Relaxed point defects in W3Mo (Fm-3m)

Each is one defect in a periodic cell, named by the atoms that it adds and removes. Nearby atoms may have rearranged, and its site needn't be the most stable one. Unless it was free, the lattice is the bulk crystal's, which may come from another functional.

Co in place of one W atom (CoMo16W47, net moment 2.1 μB), relaxed in r2SCAN:
64
Lattice="-6.3288 6.3288 -6.3288 6.3288 6.3288 -6.3288 6.3288 -6.3288 -6.3288" pbc="T T T"
W 4.746 4.746 -14.24
W 3.162 3.162 -12.658
Mo 6.329 3.164 -12.658
Mo 3.164 6.329 -12.658
W 1.576 1.576 -11.082
W 4.746 1.583 -11.074
W 7.911 1.583 -11.074
W 1.583 4.746 -11.074
W 4.746 4.746 -11.075
W 1.583 7.911 -11.074
Mo 0 0 -9.525
W 3.162 0 -9.495
Mo 6.329 0 -9.493
W 9.495 0 -9.495
W 0 3.162 -9.495
Mo 3.164 3.164 -9.493
W 6.329 3.166 -9.491
Mo 0 6.329 -9.493
W 3.166 6.329 -9.491
W 0 9.495 -9.495
W 1.583 -1.583 -7.911
W 4.746 -1.583 -7.912
W 7.912 -1.583 -7.912
W -1.583 1.583 -7.911
W 1.583 1.583 -7.911
W 4.746 1.583 -7.912
W 7.912 1.583 -7.912
W -1.583 4.746 -7.912
W 1.583 4.746 -7.912
W 4.753 4.753 -7.904
W -1.583 7.912 -7.912
W 1.583 7.912 -7.912
W 3.166 -3.166 -6.329
Mo 6.329 -3.196 -6.329
W 0 0 -6.329
Mo 3.164 0 -6.329
W 6.329 0 -6.329
W -3.166 3.166 -6.329
Mo 0 3.164 -6.329
W 3.166 3.166 -6.329
Mo 6.329 3.196 -6.329
Mo -3.196 6.329 -6.329
W 0 6.329 -6.329
Mo 3.196 6.329 -6.329
W 4.753 -4.753 -4.753
W -4.753 4.753 -4.753
W 4.753 4.753 -4.753
W 1.583 -1.583 -4.746
W 4.746 -1.583 -4.746
W -1.583 1.583 -4.746
W 1.583 1.583 -4.746
W 4.746 1.583 -4.746
W -1.583 4.746 -4.746
W 1.583 4.746 -4.746
Mo 3.164 -3.164 -3.164
W 3.162 0 -3.162
Mo -3.164 3.164 -3.164
W 0 3.162 -3.162
Mo 3.164 3.164 -3.164
Mo 0 0 -3.133
W 1.576 -1.576 -1.576
W -1.576 1.576 -1.576
W 1.576 1.576 -1.576
Co 0 0 0

Co in place of one Mo atom (CoMo15W48, net moment 2.1 μB), relaxed in r2SCAN:
64
Lattice="-6.3288 6.3288 -6.3288 6.3288 6.3288 -6.3288 6.3288 -6.3288 -6.3288" pbc="T T T"
W 4.747 4.747 -14.24
Mo 6.329 3.164 -12.657
Mo 3.164 6.329 -12.657
W 3.164 3.164 -12.627
W 1.587 1.587 -11.07
W 4.741 1.587 -11.07
W 7.911 1.582 -11.075
W 1.587 4.741 -11.07
W 4.741 4.741 -11.07
W 1.582 7.911 -11.075
Mo 0 0 -9.493
W 3.164 0.031 -9.493
Mo 6.329 0 -9.493
W 9.493 0 -9.493
W 0.031 3.164 -9.493
Co 3.164 3.164 -9.493
W 6.298 3.164 -9.493
Mo 0 6.329 -9.493
W 3.164 6.298 -9.493
W 0 9.493 -9.493
W 1.582 -1.582 -7.911
W 4.747 -1.582 -7.911
W 7.911 -1.582 -7.911
W -1.582 1.582 -7.911
W 1.587 1.587 -7.916
W 4.741 1.587 -7.916
W 7.911 1.582 -7.911
W -1.582 4.747 -7.911
W 1.587 4.741 -7.916
W 4.741 4.741 -7.916
W -1.582 7.911 -7.911
W 1.582 7.911 -7.911
W 3.164 3.164 -6.36
W 3.164 -3.164 -6.329
Mo 6.329 -3.164 -6.329
W 0 0 -6.329
Mo 3.164 0 -6.329
W 6.329 0 -6.329
W -3.164 3.164 -6.329
Mo 0 3.164 -6.329
Mo 6.329 3.164 -6.329
Mo -3.164 6.329 -6.329
W 0 6.329 -6.329
Mo 3.164 6.329 -6.329
W 4.747 -4.747 -4.747
W 1.582 -1.582 -4.747
W 4.747 -1.582 -4.747
W -1.582 1.582 -4.747
W 1.582 1.582 -4.747
W 4.747 1.582 -4.747
W -4.747 4.747 -4.747
W -1.582 4.747 -4.747
W 1.582 4.747 -4.747
W 4.747 4.747 -4.747
Mo 3.164 -3.164 -3.164
Mo 0 0 -3.164
W 3.164 0 -3.164
Mo -3.164 3.164 -3.164
W 0 3.164 -3.164
Mo 3.164 3.164 -3.164
W 1.582 -1.582 -1.582
W -1.582 1.582 -1.582
W 1.582 1.582 -1.582
W 0 0 0
